Relaxed structures: F-43m LiZnN(110) on Imma MgB7(010)

3 cells of LiZnN(110) on 1 of MgB7(010), with [1-1-2] along [100]; the film is strained by +0.0% and −3.9% in the plane and +1.4% along its normal. The learned potential PET-MAD placed the film on the substrate, for up to three pairs of terminations. DFT then relaxed up to 6 Å on each side of the interface, with the rest of the substrate held and the rest of the film rigid, and the same atoms of each slab alone.

The interface (112 B, 39 Li, 16 Mg, 39 N and 39 Zn atoms), relaxed in r2SCAN+rVV10:
245
Lattice="5.9545 0 0 0 8.0925 0 0 0 57.6" pbc="T T F"
Mg 4.498 1.989 6.928
Mg 5.935 5.217 7.399
B 5.944 7.854 7.841
B 3 4.261 7.912
B 0.029 3.065 8.154
B 2.958 0.984 8.299
B 0.026 1.389 8.6
B 2.97 2.672 8.602
B 4.498 0.346 8.696
B 1.458 0.353 8.692
B 1.521 3.699 8.698
B 4.454 3.698 8.728
B 2.051 5.392 8.89
B 3.911 5.39 8.901
B 0.949 6.776 8.914
B 5.014 6.773 8.921
B 0.932 1.325 10.185
B 5.027 1.327 10.197
B 2.05 2.719 10.197
B 3.91 2.719 10.216
B 1.515 4.409 10.36
B 4.447 4.406 10.375
B 2.979 5.47 10.412
B 0.001 6.676 10.426
B 1.471 7.732 10.361
B 4.482 7.734 10.367
B 0.002 4.97 11.046
B 2.977 7.168 11.05
B 0.001 0.204 11.262
B 2.977 3.841 11.263
Mg 2.977 1.097 12.129
Mg 0 2.95 12.129
Mg 1.489 6.069 12.129
Mg 4.466 6.069 12.129
B 0 0.198 13
B 2.977 3.848 13
B 0 4.98 13.256
B 2.977 7.159 13.256
B 1.506 4.408 13.918
B 4.448 4.408 13.918
B 2.977 5.473 13.872
B 0 6.666 13.872
B 1.471 7.731 13.918
B 4.484 7.731 13.918
B 0.927 1.322 14.066
B 5.027 1.322 14.066
B 2.05 2.724 14.066
B 3.904 2.724 14.066
B 2.05 5.368 15.399
B 3.904 5.368 15.399
B 0.927 6.771 15.399
B 5.027 6.771 15.399
B 1.471 0.361 15.547
B 4.484 0.361 15.547
B 1.506 3.685 15.547
B 4.448 3.685 15.547
B 0 1.427 15.594
B 2.977 2.619 15.594
B 2.977 0.934 16.209
B 0 3.113 16.209
B 2.977 4.244 16.465
B 0 7.894 16.465
Mg 1.489 2.023 17.337
Mg 4.466 2.023 17.337
Mg 0 5.143 17.337
Mg 2.977 6.996 17.337
B 2.977 4.244 18.208
B 0 7.894 18.208
B 2.977 0.934 18.464
B 0 3.113 18.464
B 1.471 0.361 19.126
B 4.483 0.361 19.126
B 0 1.427 19.08
B 2.977 2.619 19.08
B 1.506 3.685 19.126
B 4.448 3.685 19.126
B 2.05 5.368 19.274
B 3.904 5.368 19.274
B 0.927 6.771 19.274
B 5.027 6.771 19.274
B 0.927 1.322 20.607
B 5.027 1.322 20.607
B 2.05 2.724 20.607
B 3.904 2.724 20.607
B 1.506 4.408 20.755
B 4.448 4.408 20.755
B 2.977 5.473 20.802
B 0 6.666 20.802
B 1.471 7.731 20.755
B 4.483 7.731 20.755
B 0 4.98 21.417
B 2.977 7.159 21.417
B 0 0.198 21.674
B 2.977 3.848 21.674
Mg 2.977 1.097 22.545
Mg 0 2.95 22.545
Mg 1.489 6.069 22.545
Mg 4.466 6.069 22.545
B 0.011 0.2 23.436
B 2.97 3.817 23.413
B 0.001 4.973 23.664
B 2.979 7.153 23.672
B 1.5 4.395 24.343
B 4.444 4.394 24.311
B 2.973 5.451 24.27
B 0.004 6.665 24.286
B 4.486 7.715 24.34
B 1.484 7.723 24.361
B 0.94 1.304 24.539
B 5.033 1.3 24.52
B 2.047 2.705 24.508
B 3.914 2.704 24.486
B 2.056 5.354 25.79
B 3.902 5.362 25.759
B 0.934 6.745 25.797
B 5.007 6.746 25.801
B 4.424 3.66 25.926
B 4.468 0.346 25.981
B 1.47 0.364 26.045
B 3.002 2.596 26.006
B 1.554 3.676 25.982
B 0 1.336 26.089
B 5.938 3.005 26.373
B 3.025 1.037 26.714
B 3.041 4.257 26.906
B 5.925 7.777 26.897
Mg 2.652 7.005 27.475
Li 5.164 4.902 27.613
Mg 1.728 2.576 28.041
Zn 4.673 1.465 28.103
N 3.189 4.239 28.388
Zn 0.375 7.825 29.057
N 0.301 1.853 29.331
Li 2.52 0.878 29.504
N 2.239 7.07 29.504
Zn 2.008 5.08 29.65
Li 4.14 6.602 29.556
Li 4.008 3.133 29.9
Li 5.179 1.175 30.923
Zn 1.274 2.571 31.049
N 3.159 1.781 31.136
N 5.164 7.201 31.09
N 1.072 4.55 31.239
Li 1.169 6.665 31.154
Zn 3.225 7.873 31.333
Zn 5.225 5.251 31.439
Zn 4.115 2.511 32.762
Zn 2.2 5.126 32.832
Li 2.125 1.194 32.883
N 0.177 1.828 32.856
Li 0.208 3.76 32.936
N 4.165 4.543 32.935
N 2.16 7.207 32.922
Zn 0.158 7.923 32.884
Li 4.101 6.538 33.025
Li 5.152 1.155 34.63
N 3.168 1.839 34.629
Zn 1.182 2.496 34.629
Li 3.167 3.852 34.63
N 1.183 4.536 34.629
Zn 5.151 5.193 34.629
Li 1.182 6.55 34.63
N 5.153 7.234 34.629
Zn 3.167 7.891 34.629
Li 2.174 1.155 36.372
N 0.191 1.839 36.371
Zn 4.159 2.496 36.371
Li 0.19 3.852 36.372
N 4.16 4.536 36.371
Zn 2.174 5.193 36.371
Li 4.159 6.55 36.372
N 2.175 7.234 36.371
Zn 0.189 7.891 36.371
Li 5.152 1.155 38.114
N 3.168 1.839 38.113
Zn 1.182 2.496 38.113
Li 3.167 3.852 38.114
N 1.183 4.536 38.113
Zn 5.151 5.193 38.113
Li 1.182 6.55 38.114
N 5.153 7.234 38.113
Zn 3.167 7.891 38.113
Li 2.174 1.155 39.856
N 0.191 1.839 39.855
Zn 4.159 2.496 39.855
Li 0.19 3.852 39.856
N 4.16 4.536 39.855
Zn 2.174 5.193 39.855
Li 4.159 6.55 39.856
N 2.175 7.234 39.855
Zn 0.189 7.891 39.855
Li 5.152 1.155 41.598
N 3.168 1.839 41.598
Zn 1.182 2.496 41.598
Li 3.167 3.852 41.598
N 1.183 4.536 41.598
Zn 5.151 5.193 41.598
Li 1.182 6.55 41.598
N 5.153 7.234 41.598
Zn 3.167 7.891 41.598
Li 2.174 1.155 43.34
N 0.191 1.839 43.34
Zn 4.159 2.496 43.34
Li 0.19 3.852 43.34
N 4.16 4.536 43.34
Zn 2.174 5.193 43.34
Li 4.159 6.55 43.34
N 2.175 7.234 43.34
Zn 0.189 7.891 43.34
Li 5.152 1.155 45.082
N 3.168 1.839 45.082
Zn 1.182 2.496 45.082
Li 3.167 3.852 45.082
N 1.183 4.536 45.082
Zn 5.151 5.193 45.082
Li 1.182 6.55 45.082
N 5.153 7.234 45.082
Zn 3.167 7.891 45.082
N 0.195 1.843 46.803
Zn 4.181 2.507 46.773
N 4.165 4.54 46.803
Zn 2.196 5.205 46.773
N 2.18 7.238 46.803
Zn 0.211 7.902 46.773
Li 2.186 1.169 46.852
Li 0.202 3.867 46.852
Li 4.171 6.564 46.852
Li 5.127 1.137 48.439
Li 3.143 3.834 48.439
Li 1.158 6.532 48.439
N 3.168 1.837 48.555
N 1.183 4.535 48.555
N 5.153 7.232 48.555
Zn 1.172 2.493 48.655
Zn 5.142 5.191 48.655
Zn 3.157 7.888 48.655
Zn 4.302 2.59 50.052
Zn 2.317 5.287 50.052
Zn 0.332 7.985 50.052
N 0.155 1.832 50.26
N 4.125 4.529 50.26
N 2.14 7.227 50.26
Li 2.096 1.138 50.727
Li 0.111 3.836 50.727
Li 4.081 6.533 50.727

The strained slab of F-43m LiZnN(110) alone (39 Li, 39 N and 39 Zn atoms), relaxed in r2SCAN+rVV10:
117
Lattice="5.9545 0 0 0 8.0925 0 0 0 35.84" pbc="T T F"
Li 2.1 1.136 7.024
Li 0.115 3.834 7.025
Li 4.087 6.53 7.027
N 0.162 1.819 7.492
N 4.131 4.516 7.494
N 2.146 7.214 7.492
Zn 4.308 2.577 7.712
Zn 2.323 5.275 7.711
Zn 0.338 7.972 7.711
Zn 1.181 2.483 9.104
Zn 5.151 5.18 9.105
Zn 3.166 7.878 9.104
N 3.17 1.823 9.208
N 1.185 4.521 9.208
N 5.155 7.218 9.207
Li 5.128 1.121 9.322
Li 3.143 3.818 9.321
Li 1.159 6.516 9.321
Li 2.187 1.155 10.905
Li 0.203 3.853 10.906
Li 4.171 6.551 10.905
N 0.196 1.829 10.961
Zn 4.185 2.496 10.999
N 4.166 4.527 10.961
Zn 2.2 5.193 10.999
N 2.181 7.224 10.961
Zn 0.216 7.89 10.999
Li 5.153 1.141 12.688
N 3.169 1.825 12.688
Zn 1.183 2.482 12.688
Li 3.168 3.838 12.688
N 1.184 4.522 12.688
Zn 5.153 5.179 12.688
Li 1.183 6.536 12.688
N 5.154 7.22 12.688
Zn 3.168 7.877 12.688
Li 2.176 1.141 14.43
N 0.192 1.825 14.43
Zn 4.16 2.482 14.43
Li 0.191 3.838 14.43
N 4.162 4.522 14.43
Zn 2.175 5.179 14.43
Li 4.16 6.536 14.43
N 2.177 7.22 14.43
Zn 0.191 7.877 14.43
Li 5.153 1.141 16.172
N 3.169 1.825 16.172
Zn 1.183 2.482 16.172
Li 3.168 3.838 16.172
N 1.184 4.522 16.172
Zn 5.153 5.179 16.172
Li 1.183 6.536 16.172
N 5.154 7.22 16.172
Zn 3.168 7.877 16.172
Li 2.176 1.141 17.914
N 0.192 1.825 17.914
Zn 4.16 2.482 17.914
Li 0.191 3.838 17.914
N 4.162 4.522 17.914
Zn 2.175 5.179 17.914
Li 4.16 6.536 17.914
N 2.177 7.22 17.914
Zn 0.191 7.877 17.914
Li 5.153 1.141 19.657
N 3.169 1.825 19.656
Zn 1.183 2.482 19.656
Li 3.168 3.838 19.657
N 1.184 4.522 19.656
Zn 5.153 5.179 19.656
Li 1.183 6.536 19.657
N 5.154 7.22 19.656
Zn 3.168 7.877 19.656
Li 2.176 1.141 21.399
N 0.192 1.825 21.398
Zn 4.16 2.482 21.398
Li 0.191 3.838 21.399
N 4.162 4.522 21.398
Zn 2.175 5.179 21.398
Li 4.16 6.536 21.399
N 2.177 7.22 21.398
Zn 0.191 7.877 21.398
Li 5.153 1.141 23.141
N 3.169 1.825 23.14
Zn 1.183 2.482 23.14
Li 3.168 3.838 23.141
N 1.184 4.522 23.14
Zn 5.153 5.179 23.14
Li 1.183 6.536 23.141
N 5.154 7.22 23.14
Zn 3.168 7.877 23.14
Zn 4.182 2.493 24.832
Zn 2.197 5.19 24.832
Zn 0.213 7.888 24.832
Li 2.188 1.155 24.911
N 0.197 1.829 24.861
Li 0.203 3.852 24.911
N 4.166 4.526 24.861
Li 4.172 6.55 24.911
N 2.181 7.223 24.861
Li 5.129 1.122 26.498
Li 3.144 3.82 26.498
Li 1.159 6.517 26.498
N 3.17 1.823 26.614
N 1.185 4.52 26.614
N 5.154 7.218 26.614
Zn 1.173 2.479 26.714
Zn 5.143 5.177 26.714
Zn 3.158 7.874 26.714
Zn 4.303 2.576 28.111
Zn 2.318 5.273 28.111
Zn 0.333 7.971 28.111
N 0.157 1.817 28.319
N 4.126 4.515 28.319
N 2.141 7.213 28.319
Li 2.097 1.124 28.785
Li 0.112 3.821 28.785
Li 4.082 6.519 28.785
